Relaxed point defects in Zr3O3N2 (Cmcm)

Each is one defect in a periodic cell, named by the atoms that it adds and removes. Nearby atoms may have rearranged, and its site needn't be the most stable one. Unless it was free, the lattice is the bulk crystal's, which may come from another functional.

One interstitial Ni atom (N20NiO30Zr30, charge +1, atomic moments summing to 1 μB), loosely relaxed in r2SCAN:
81
Lattice="0 -10.6429 0 0 0 10.6465 -10.1203 -5.3215 0" pbc="T T T"
Zr -8.169 -12.22 0.56
Zr -3.953 -12.222 0.56
Zr -10.087 -6.854 0.6
Zr -2.036 -6.855 0.601
Zr -6.062 -6.816 0.598
N -6.061 -12.636 0.829
N -8.072 -7.482 0.819
N -4.052 -7.483 0.819
N -0.032 -7.488 0.823
N -1.971 -2.169 0.823
O -7.915 -10.199 1.237
O -4.203 -10.201 1.237
O -0.005 -10.19 1.212
O -1.992 -4.869 1.212
O -6.06 -4.795 1.192
Ni -6.058 -10.661 1.252
O -8.099 -13.27 2.63
O -4.024 -2.629 2.631
Zr -8.085 -8.569 2.688
Zr -4.041 -8.569 2.687
Zr -0.003 -8.625 2.653
O -10.1 -7.946 2.654
O -6.062 -7.881 2.653
O -2.024 -7.949 2.652
Zr -6.063 -3.25 2.661
Zr -2.003 -3.305 2.654
O -10.113 -15.497 4.081
O -8.106 -10.154 4.075
O -4.006 -10.155 4.075
O -2 -4.855 4.081
O -6.058 -4.822 4.068
N -10.111 -12.781 4.462
N -6.062 -12.756 4.457
N -8.082 -7.437 4.474
N -4.041 -7.438 4.474
N -2.012 -2.138 4.463
Zr -8.099 -12.151 4.685
Zr -4.025 -12.152 4.684
Zr -10.119 -6.838 4.697
Zr -6.062 -6.812 4.696
Zr -2.006 -6.839 4.698
Zr -10.113 -14.434 5.926
Zr -8.085 -9.104 5.93
Zr -4.039 -9.105 5.929
Zr -6.062 -3.764 5.92
Zr -2.011 -3.791 5.926
N -8.089 -13.802 6.141
N -10.107 -8.494 6.146
N -6.062 -8.472 6.147
N -2.018 -8.495 6.147
N -4.036 -3.159 6.141
O -8.081 -11.093 6.535
O -4.054 -11.094 6.535
O -6.066 -5.754 6.538
O -2.012 -5.78 6.542
O -0.002 -0.457 6.542
O -10.115 -13.348 7.97
O -6.063 -13.305 7.973
Zr -8.098 -12.659 7.956
Zr -4.023 -12.659 7.956
O -8.082 -8.012 7.973
O -4.043 -8.013 7.973
Zr -10.114 -7.349 7.964
Zr -6.061 -7.321 7.951
Zr -2.008 -7.35 7.965
O -2.01 -2.705 7.968
O -8.203 -11.101 9.401
O -3.925 -11.102 9.4
O -10.099 -5.797 9.399
O -2.033 -5.798 9.399
O -6.065 -5.747 9.392
N -8.095 -13.823 9.791
N -10.097 -8.511 9.784
N -6.063 -8.469 9.777
N -2.027 -8.512 9.785
N -4.029 -3.181 9.79
Zr -8.074 -9.103 9.977
Zr -4.05 -9.104 9.976
Zr -0.02 -9.14 10.003
Zr -6.063 -3.78 9.996
Zr -1.984 -3.819 10.003

One interstitial Ni atom (N20NiO30Zr30, charge +3, atomic moments summing to 0.9 μB), loosely relaxed in r2SCAN:
81
Lattice="0 -10.6429 0 0 0 10.6465 -10.1203 -5.3215 0" pbc="T T T"
Zr -8.231 -12.203 0.562
Zr -3.889 -12.203 0.562
Zr -10.09 -6.834 0.612
Zr -2.033 -6.837 0.611
Zr -6.063 -6.85 0.665
N -8.088 -7.482 0.823
N -4.038 -7.481 0.822
N -0.034 -7.477 0.837
N -1.968 -2.16 0.837
Ni -6.062 -10.359 0.915
N -6.06 -12.202 1.007
O -6.059 -4.745 1.125
O -7.89 -10.18 1.179
O -4.233 -10.182 1.18
O -0.022 -10.18 1.209
O -1.977 -4.859 1.209
O -8.08 -13.298 2.606
O -6.063 -7.93 2.638
O -4.043 -2.654 2.607
Zr -10.111 -13.96 2.664
Zr -8.127 -8.557 2.71
Zr -4 -8.558 2.708
O -10.116 -7.936 2.668
O -2.009 -7.942 2.662
Zr -6.063 -3.287 2.706
Zr -2.014 -3.316 2.667
O -10.103 -15.501 4.087
O -8.123 -10.164 4.058
O -3.991 -10.164 4.057
O -2.009 -4.858 4.088
O -6.059 -4.843 4.053
N -10.099 -12.788 4.466
N -6.062 -12.79 4.46
N -8.085 -7.445 4.477
N -4.038 -7.445 4.476
N -2.026 -2.145 4.468
Zr -8.095 -12.164 4.682
Zr -4.028 -12.164 4.682
Zr -6.062 -6.842 4.71
Zr -1.987 -6.835 4.7
Zr -0.018 -1.514 4.701
Zr -10.103 -14.443 5.933
Zr -8.11 -9.121 5.922
Zr -4.015 -9.122 5.921
Zr -6.062 -3.788 5.926
Zr -2.02 -3.799 5.934
N -8.082 -13.81 6.148
N -6.062 -8.503 6.144
N -4.043 -3.168 6.147
N -10.112 -8.492 6.159
N -2.012 -8.491 6.159
O -8.057 -11.105 6.531
O -4.077 -11.104 6.53
O -1.987 -5.782 6.548
O -0.029 -0.459 6.548
O -6.065 -5.804 6.565
Zr -8.086 -12.65 7.948
Zr -4.033 -12.649 7.947
Zr -6.061 -7.397 7.927
O -10.084 -13.352 7.989
O -6.062 -13.355 7.955
O -8.081 -8.036 8.001
O -4.044 -8.036 8.001
Zr -1.978 -7.334 7.962
O -2.041 -2.706 7.984
Zr -0.025 -2.013 7.96
O -8.283 -11.097 9.399
O -3.844 -11.095 9.398
O -6.063 -5.869 9.387
O -10.053 -5.784 9.402
O -2.076 -5.784 9.401
N -8.02 -13.798 9.847
N -1.973 -8.492 9.788
N -4.102 -3.152 9.843
N -0.032 -3.168 9.784
Zr -8.176 -9.093 9.939
Zr -3.952 -9.091 9.937
N -6.063 -8.662 9.932
Zr -6.061 -3.933 9.862
Zr -10.114 -14.459 10.003
Zr -2.009 -3.818 10.007
